Relaxed structures: amorphous Zn46In26Sn15Ga13 oxide

A learned potential made each cell by melting and quenching, and DFT then relaxed it at 0 K.

A cell of the glass, with its volume free (Ga5In11O58Sn7Zn20), relaxed in r2SCAN+rVV10:
101
Lattice="10.7638 0 0 0 10.7638 0 0 0 10.7638" pbc="T T T"
O 2.119 5.105 0.122
Zn 5.35 8.685 0.14
O 1.249 8.859 0.265
O 3.297 10.612 0.291
O 6.697 7.293 0.417
Zn 1.837 1.198 0.461
O 5.215 2.529 0.465
O 9.916 6.518 0.498
Sn 3.579 3.761 0.612
O 8.942 9.661 0.665
Ga 4.826 0.729 0.931
O 7.948 2.191 0.915
O 0.044 0.904 0.985
Zn 8.394 7.895 1.196
Zn 7.544 0.182 1.293
Zn 0.728 5.599 1.304
Zn 8.82 5.108 1.528
Zn 6.563 3.372 1.758
Zn 5.681 6.484 1.843
O 4.297 8.195 1.791
O 2.949 2.183 1.96
Zn 9.66 2.154 1.982
O 4.254 5.124 1.963
In 2.333 8.955 2.04
O 10.192 3.962 2.317
Zn 10.109 10.165 2.292
O 5.797 0.131 2.401
O 7.174 5.188 2.493
O 0.383 8.684 2.721
O 8.823 0.675 2.989
O 1.431 5.602 3.087
O 7.741 7.976 3.065
O 3.208 10.337 3.365
O 6.107 2.716 3.46
Sn 3.425 6.025 3.589
In 5.149 9.155 3.559
Zn 7.15 1.144 3.837
Sn 2.771 1.472 3.873
O 5.35 6.872 3.85
O 9.494 6.016 4.126
O 2.566 7.777 4.077
Sn 0.043 4.436 4.247
Sn 7.399 6.209 4.244
O 1.342 2.831 4.385
In 0.269 7.547 4.42
Ga 8.098 9.014 4.594
O 3.752 4.41 4.694
O 6.736 10.185 4.688
O 9.784 9.252 5.056
Sn 5.477 3.252 5.242
O 1.59 0.425 5.262
O 4.208 1.598 5.275
O 9.897 3.233 5.636
O 6.725 4.846 5.551
O 0.992 5.655 5.682
O 7.59 7.581 5.728
O 4.597 9.147 5.673
In 2.569 9.359 5.656
O 6.874 1.83 5.916
Ga 0.544 1.888 5.932
In 5.575 0.15 6.363
O 0.923 8.272 6.381
In 2.732 4.524 6.524
Zn 10.378 9.789 6.826
O 10.076 0.918 6.93
Zn 5.665 5.612 7.008
In 8.544 2.35 7.058
O 4.691 3.805 7.072
O 1.775 2.649 7.194
O 3.869 6.476 7.198
Ga 0.697 6.632 7.374
Zn 4.919 8.209 7.591
In 8.083 7.938 7.737
O 6.545 9.502 7.714
O 3.196 9.992 7.705
O 9.695 6.49 8.017
In 2.965 1.284 8.19
O 1.611 5.131 8.188
O 5.08 1.247 8.25
O 6.496 6.747 8.303
O 7.358 3.458 8.39
O 9.651 9.111 8.628
Zn 5.463 3.138 8.759
O 1.489 7.592 8.856
Zn 6.673 0.184 9.001
O 8.37 1.129 9.112
Zn 1.08 3.484 9.079
O 1.233 0.244 9.191
In 3.143 6.186 9.26
Zn 9.383 5.278 9.411
O 10.015 3.438 9.477
O 4.083 8.107 9.549
Sn 2.435 9.343 9.488
O 4.693 4.765 9.847
In 9.991 0.056 9.895
O 2.606 2.569 9.945
Ga 8.26 2.872 9.965
Zn 6.431 5.768 9.952
Zn 10.619 7.87 9.988
O 7.903 4.691 10.612
O 6.09 10.448 10.705

A cell of the glass, with its volume free (Ga6In12O59Sn6Zn20), relaxed in r2SCAN+rVV10:
103
Lattice="10.8425 0 0 0 10.8425 0 0 0 10.8425" pbc="T T T"
O 2.284 9.534 0.105
Zn 7.779 4.889 0.375
In 10.559 2.639 0.584
Zn 4.747 3.177 0.589
O 3.743 4.889 0.731
In 0.16 5.671 0.883
In 10.109 10.248 1.009
Sn 5.111 6.372 1.095
O 7.093 6.662 1.083
O 8.239 9.235 1.096
O 1.247 1.281 1.157
Zn 7.419 2.061 1.285
O 9.402 4.3 1.338
Zn 2.16 8.173 1.382
In 6.149 9.673 1.449
O 6.462 3.81 1.497
O 4.401 8.226 1.53
O 9.128 1.424 1.864
O 5.95 0.875 2.022
O 1.137 3.925 2.085
O 10.218 7.225 2.142
O 3.688 2.83 2.268
O 1.836 6.455 2.406
Ga 1.855 2.149 2.611
In 3 4.797 2.916
In 8.325 7.639 2.86
O 10.719 10.27 2.963
O 4.769 5.99 3.121
O 6.716 8.836 3.223
Zn 10.243 3.929 3.341
Zn 6.957 4.362 3.321
Zn 3.882 7.988 3.443
O 2.053 8.765 3.358
Ga 9.834 0.933 3.543
Sn 4.786 1.623 3.454
O 2.894 1.018 3.802
O 0.325 2.238 3.8
Sn 0.602 7.319 3.843
O 7.6 6.072 4.207
Zn 1.611 10.378 4.261
O 5.698 3.153 4.412
O 8.492 3.531 4.35
O 10.711 5.466 4.561
O 9.771 8.192 4.614
Zn 5.88 6.529 4.923
Zn 6.375 9.519 4.918
O 5.637 0.495 4.959
O 2.858 4.104 4.953
O 4.871 8.172 5.042
O 8.819 0.764 5.053
O 1.942 7.009 5.42
In 7.336 2.095 5.504
Zn 1.972 2.237 5.509
Zn 8.92 5.155 5.468
O 0.924 0.586 5.71
In 1.372 5.129 6.108
O 3.065 9.974 6.054
Zn 10.267 1.639 6.279
Ga 9.336 8.711 6.306
Ga 4.364 0.342 6.378
In 4.664 3.86 6.397
O 7.512 9.014 6.364
In 3.404 7.975 6.541
O 3.651 2.001 6.552
O 5.253 5.828 6.627
O 0.627 3.25 6.69
O 6.385 2.812 7.16
O 10.279 9.995 7.262
Zn 1.493 10.381 7.292
O 9.053 4.694 7.378
O 9.778 7.334 7.483
O 5.56 10.831 7.712
O 9.082 1.816 7.808
O 4.873 8.303 7.99
Ga 6.584 9.1 7.968
O 1.166 5.816 8.119
O 3.478 4.167 8.218
O 2.023 8.542 8.207
Zn 10.78 4.055 8.324
Zn 3.06 2.333 8.503
Zn 7.763 3.253 8.46
Ga 8.567 6.131 8.477
Zn 5.706 6.264 8.505
O 1.983 0.816 8.643
Sn 9.404 0.072 8.773
O 7.308 7.541 8.829
Sn 0.375 7.577 8.961
O 7.578 10.262 9.131
O 7.236 4.963 9.343
Sn 5.966 0.833 9.473
In 2.64 5.284 9.708
In 3.727 8.749 9.719
O 10.166 9.138 9.903
O 4.411 1.975 9.995
O 9.668 6.457 10.019
O 4.461 6.72 9.987
O 7.37 2.046 10.148
O 0.657 4.018 10.12
O 10.273 0.88 10.312
Zn 1.899 0.47 10.447
Zn 8.375 8.044 10.441
O 5.31 10.023 10.434
O 1.51 6.893 10.589

A cell of the glass, with its volume free (Ga6In10O55Sn6Zn19), relaxed in r2SCAN+rVV10:
96
Lattice="10.62 0 0 0 10.62 0 0 0 10.62" pbc="T T T"
O 6.894 1.121 0.122
Zn 3.772 4.951 0.084
In 3.707 8.924 0.059
In 3.179 1.449 0.204
Sn 0.563 3.522 0.392
O 7.694 8.94 0.482
Ga 0.128 0.494 0.572
Zn 8.628 5.186 0.553
O 4.376 3.066 0.726
O 0.168 9.187 0.763
O 7.16 3.845 0.9
Sn 6.213 7.28 1.016
O 1.915 4.948 1.189
O 10.058 6.437 1.314
O 2.401 7.62 1.333
O 1.372 1.91 1.414
Zn 6.56 10.33 1.371
In 8.325 2.157 1.486
O 3.071 10.366 1.554
O 4.733 5.779 1.684
O 5.276 8.949 1.734
In 9.193 8.278 1.804
O 9.764 3.8 1.851
O 9.683 0.619 2.11
Zn 5.537 3.975 2.063
Zn 1.521 9.299 2.138
O 7.518 6.949 2.457
Sn 2.846 6.176 2.682
O 7.325 0.771 2.931
Zn 10.053 5.273 3.157
Zn 1.288 2.351 3.269
Zn 3.997 9.374 3.252
O 5.397 2.894 3.583
Ga 8.978 0.194 3.825
O 3.868 7.487 3.816
O 9.304 8.945 3.793
O 1.057 6.422 3.879
Zn 5.721 1.093 3.969
O 1.941 9.419 3.986
O 3.206 4.862 4.179
O 0.496 3.767 4.329
Zn 8.074 7.484 4.309
O 2.784 1.911 4.445
O 8.844 5.775 4.615
O 10.413 1.211 4.685
O 5.062 10.101 4.722
Sn 4.208 3.305 5.122
Zn 0.992 8.074 5.069
In 1.692 0.344 5.324
In 4.955 6.713 5.299
O 8.257 3.15 5.517
O 5.773 4.83 5.548
Sn 1.532 5.098 5.511
O 7.924 0.174 5.561
O 6.719 7.847 5.601
Ga 10.085 2.918 5.709
Ga 7.668 4.899 5.726
Ga 6.45 9.627 5.856
O 5.222 1.829 6.136
O 1.87 6.864 6.445
O 0.411 9.477 6.425
Zn 7.123 1.961 6.473
O 2.924 3.986 6.548
O 0.024 4.52 6.742
Zn 9.449 0.01 6.755
O 2.555 0.53 7.186
O 10.251 1.822 7.304
O 4.581 7.079 7.292
O 7.851 5.624 7.438
O 6.126 10.183 7.611
Sn 4.448 0.645 7.743
Zn 9.747 5.67 8.02
Ga 2.9 6.947 8.001
Zn 1.313 1.648 8.282
O 7.46 2.226 8.363
Zn 3.286 3.926 8.421
In 6.145 6.304 8.489
In 0.571 9.238 8.531
O 8.985 9.794 8.519
O 4.358 2.324 8.709
Zn 9.256 2.826 8.738
O 10.284 7.319 8.98
Zn 7.505 0.285 9.096
O 5.102 4.714 9.207
O 2.458 5.633 9.23
O 2.302 8.269 9.154
Zn 8.544 8.12 9.51
O 1.912 2.934 9.597
O 1.208 0.259 9.668
O 9.919 4.5 9.678
O 4.233 10.611 9.652
In 6.023 2.93 9.865
O 5.06 7.48 10.005
O 7.527 6.495 10.137
O 9.772 1.953 10.435
In 1.043 6.727 10.542

A cell of the glass, with its volume free (Ga5In11O57Sn7Zn19), relaxed in r2SCAN+rVV10:
99
Lattice="10.6521 0 0 0 10.6521 0 0 0 10.6521" pbc="T T T"
Ga 8.471 3.929 0.028
O 6.883 4.973 0.215
Zn 10.437 8.409 0.178
Zn 7.672 6.801 0.28
O 9.743 10.228 0.505
O 1.425 1.272 0.624
O 4.454 3.33 0.618
In 4.74 8.215 0.644
O 9.36 2.283 0.662
O 7.064 0.387 0.786
O 3.941 0.699 0.94
O 1.554 4.275 1.108
O 2.757 8.879 1.275
O 9.193 4.998 1.547
In 2.982 5.737 1.55
Sn 10.496 0.945 1.819
O 0.324 7.479 1.794
In 2.756 2.514 1.868
In 5.744 4.473 1.943
O 8.051 7.786 1.908
O 5.117 6.458 2.032
O 5.461 9.118 2.35
Zn 0.049 4.104 2.405
In 7.452 9.726 2.407
Zn 4.513 0.059 2.783
Sn 9.397 6.63 2.823
Sn 1.748 8.459 2.931
O 3.668 4.268 3.017
O 0.844 10.235 3.016
O 8.948 0.411 3.086
O 0.596 2.379 3.066
O 2.377 6.61 3.323
O 6.758 3.519 3.45
O 3.269 1.356 3.523
Zn 7.876 1.918 3.618
Zn 5.974 7.315 3.62
O 6.11 0.861 3.885
O 10.363 5.239 3.962
O 10.124 8.038 4.334
O 3.077 9.17 4.341
O 7.947 6.377 4.383
O 7.062 8.793 4.422
Ga 3.317 5.397 4.534
Zn 10.135 10.152 4.489
Ga 2.551 0.238 4.821
Zn 0.185 2.242 4.999
In 5.553 2.604 5.031
O 4.841 6.451 5.04
O 8.959 2.537 5.114
In 8.498 4.545 5.287
Zn 0.475 6.54 5.342
Zn 6.269 10.327 5.419
O 0.878 0.31 5.673
O 4.08 3.952 5.747
Sn 8.482 8.026 5.683
O 2.151 5.873 5.911
O 8.751 10.083 5.901
O 3.799 1.043 6.039
Zn 4.033 8.032 6.012
O 6.671 4.218 6.299
Zn 2.884 2.652 6.505
O 1.048 2.967 6.516
O 6.723 1.468 6.57
O 9.926 5.399 6.612
Ga 5.172 5.324 6.702
O 5.473 9.306 6.824
O 10.254 8.07 7.008
O 2.633 8.906 7.122
Ga 8.283 0.659 7.167
Zn 1.262 4.786 7.26
O 7.731 7.168 7.333
In 0.74 9.784 7.564
O 4.459 6.766 7.676
In 4.078 10.559 7.805
Zn 6.398 2.885 7.968
O 9.798 1.022 8.3
Zn 0.786 2.096 8.348
Sn 9.606 6.492 8.266
Zn 6.649 8.582 8.303
O 5.148 4.35 8.417
O 2.069 0.592 8.574
O 7.574 10.338 8.641
O 1.003 6.192 8.725
In 2.694 7.487 8.718
O 4.737 1.694 8.755
O 1.926 3.585 8.877
Zn 3.737 3.379 9.333
O 9.557 4.63 9.344
Zn 5.366 5.921 9.469
O 7.398 2.497 9.65
O 1.188 8.955 9.59
O 3.988 9.348 9.586
O 9.099 7.49 9.859
O 6.21 7.626 9.934
Sn 8.541 0.773 10.061
Zn 0.752 4.68 10.053
O 3.593 6.485 10.386
Sn 2.445 10.368 10.48
In 5.574 1.561 10.644

A cell of the glass, with its volume free (Ga6In12O59Sn6Zn20), relaxed in r2SCAN+rVV10:
103
Lattice="10.7802 0 0 0 10.7802 0 0 0 10.7802" pbc="T T T"
Zn 7.598 3.804 0.016
O 0.676 1.586 0.075
In 9.887 6.524 0.063
Ga 3.956 5.742 0.159
O 3.862 1.507 0.504
Zn 0.298 3.624 0.579
O 8.211 0.18 0.693
O 8.25 5.522 0.801
Zn 3.229 3.261 1.045
O 1.917 10.027 1.095
O 6.51 2.594 1.167
O 9.164 3.043 1.227
O 10.548 8.295 1.231
Sn 3.631 8.796 1.335
In 6.719 6.73 1.418
O 0.132 5.449 1.623
O 7.417 8.638 1.705
O 4.084 4.892 1.847
Sn 1.029 0.895 1.987
O 1.65 2.826 2.089
Zn 9.167 9.469 2.097
Zn 4.766 0.98 2.223
Sn 8.083 1.545 2.198
O 4.991 7.421 2.396
O 9.923 0.588 2.542
Zn 5.785 3.824 2.707
In 9.112 4.772 2.685
O 2.516 7.833 2.718
O 4.279 9.986 2.802
In 0.56 7.137 2.983
O 7.037 5.308 3.066
Zn 6.136 9.164 3.133
O 6.693 0.311 3.159
O 4.78 2.375 3.544
Sn 3.669 6.274 3.496
Zn 1.349 3.724 3.736
O 1.551 0.215 3.78
O 7.711 2.637 3.921
O 9.558 6.564 3.903
O 1.872 5.571 4.004
O 10.254 3.729 4.077
O 9.399 9.447 4.207
Zn 2.8 9.486 4.167
O 4.837 5.006 4.536
O 1.033 8.47 4.83
O 6.597 8.042 4.858
Ga 0.128 10.435 4.884
In 6.116 1.373 4.988
Zn 3.948 3.408 5.068
In 6.715 5.864 5.085
O 2.147 2.779 5.291
O 3.659 7.306 5.323
Sn 9.08 2.9 5.46
O 9.82 1.06 5.573
O 3.893 10.19 5.607
Ga 9.731 6.196 5.694
Sn 8.127 9.184 5.658
O 8.43 4.866 5.847
Ga 1.879 7.43 6.07
Zn 5.162 8.909 6.156
O 6.649 10.459 6.172
In 2.886 1.016 6.396
O 4.728 2.205 6.402
Zn 1.296 4.116 6.412
O 1.127 10.557 6.523
O 0.583 6.077 6.56
O 7.451 2.249 6.651
O 8.829 7.539 6.688
Zn 4.156 6.125 6.931
O 10.451 3.258 7.003
O 5.942 5.385 7.028
O 8.886 10.132 7.325
O 2.83 4.716 7.46
In 0.001 1.076 7.635
Zn 6.236 3.477 7.652
Ga 7.634 0.72 7.808
O 2.672 7.355 7.78
O 5.486 7.924 7.827
O 2.134 1.801 8.259
In 9.58 8.56 8.456
Zn 3.397 3.274 8.642
Zn 9.431 3.757 8.566
In 6.837 6.386 8.691
O 9.111 1.718 8.759
In 1.561 5.816 8.841
O 7.694 4.419 8.965
In 3.964 8.587 9.031
O 6.52 0.289 9.197
O 5.179 3.191 9.214
O 2.393 9.813 9.349
O 0.393 7.513 9.447
O 10.482 10.114 9.532
O 10.695 4.749 9.698
O 8.207 7.63 9.693
Zn 2.424 0.849 9.988
Zn 5.604 1.648 10.236
O 2.745 4.529 10.233
Zn 9.642 0.871 10.425
O 5.652 6.169 10.438
Ga 0.969 9.102 10.457
O 3.039 7.369 10.712
Zn 6.901 9.74 10.719
O 5.007 9.309 10.761

A cell of the glass, with its volume free (Ga5In11O58Sn7Zn20), relaxed in r2SCAN+rVV10:
101
Lattice="10.7436 0 0 0 10.7436 0 0 0 10.7436" pbc="T T T"
In 0.231 3.734 0.052
Zn 0.187 9.793 0.099
O 5.265 2.378 0.439
Sn 8.602 1 0.606
O 2.335 3.378 0.619
Zn 9.965 6.54 0.629
Zn 7.736 8.694 0.594
Zn 5.117 0.36 0.652
O 3.512 6.452 0.736
O 1.505 0.268 0.857
O 0.923 5.544 0.897
O 6.952 10.485 0.881
O 6.171 7.507 1.129
O 10.174 2.208 1.228
O 3.755 9.695 1.159
O 9.38 9.982 1.447
O 7.047 4.462 1.65
Ga 2.599 5.002 1.712
Zn 1.824 1.913 1.907
O 8.875 7.477 1.923
In 4.28 7.97 2.115
Sn 5.801 2.965 2.335
O 7.81 1.759 2.402
O 4.154 4.19 2.476
In 7.215 6.338 2.593
Zn 2.074 10.055 2.579
O 5.224 1.111 2.738
O 0.992 8.347 2.732
Ga 9.997 8.956 2.846
Zn 6.868 0.052 2.857
In 9.762 1.943 3.33
O 2.538 5.878 3.393
O 2.701 1.028 3.507
O 0.986 3.041 3.496
O 0.153 0.004 3.598
O 5.347 6.78 3.618
O 3.52 8.93 3.912
O 5.944 3.787 4.197
Zn 4.382 0.351 4.32
Sn 4.271 5.171 4.319
O 9.22 3.575 4.548
O 7.845 6.163 4.526
In 1.802 7.485 4.518
O 6.176 9.983 4.477
Zn 0.175 4.546 4.641
O 9.275 8.884 4.627
O 8.93 0.895 5.055
Sn 2.138 2.192 5.059
O 0.035 6.376 5.143
In 5.092 8.254 5.267
O 3.187 3.943 5.467
In 7.522 4.265 5.496
Sn 10.643 10.276 5.55
Sn 9.006 7.208 5.744
Zn 7.437 10.679 5.709
O 3.631 6.707 5.756
O 4.049 1.618 5.935
O 1.165 8.723 6.133
O 1.467 0.687 6.247
O 0.687 3.239 6.174
Zn 9.646 2.302 6.312
O 5.64 4.854 6.486
O 6.695 7.983 6.658
Ga 4.473 3.394 6.806
O 4.39 9.561 6.909
O 8.464 5.75 7.066
O 9.88 0.315 7.28
O 8.214 3.156 7.28
O 9.455 8.454 7.323
Zn 2.588 9.191 7.446
O 7.15 10.737 7.635
Zn 4.159 0.75 7.745
Zn 1.429 4.17 7.718
Zn 3.563 6.257 7.658
In 6.615 6.119 7.871
O 5.258 2.416 8.197
O 3.332 4.338 8.187
In 0.388 7.64 8.201
Zn 7.111 1.954 8.347
Zn 9.45 4.483 8.291
O 0.308 5.596 8.28
Sn 5.874 9.125 8.334
In 0.78 1.038 8.423
Ga 8.763 9.915 8.382
O 2.428 7.445 8.604
O 5.085 7.262 8.749
O 0.177 2.976 8.878
O 1.428 9.848 8.898
O 2.775 1.447 9.021
O 7.603 8.711 9.364
O 4.799 10.411 9.432
O 6.268 5.007 9.642
O 9.583 0.145 9.77
In 3.878 3.036 9.833
O 7.857 2.393 10.098
Zn 2.855 10.412 10.236
O 0.145 7.907 10.333
O 9.182 4.953 10.359
Zn 5.25 6.412 10.531
Zn 1.929 7.018 10.483
Ga 7.534 4.127 10.641
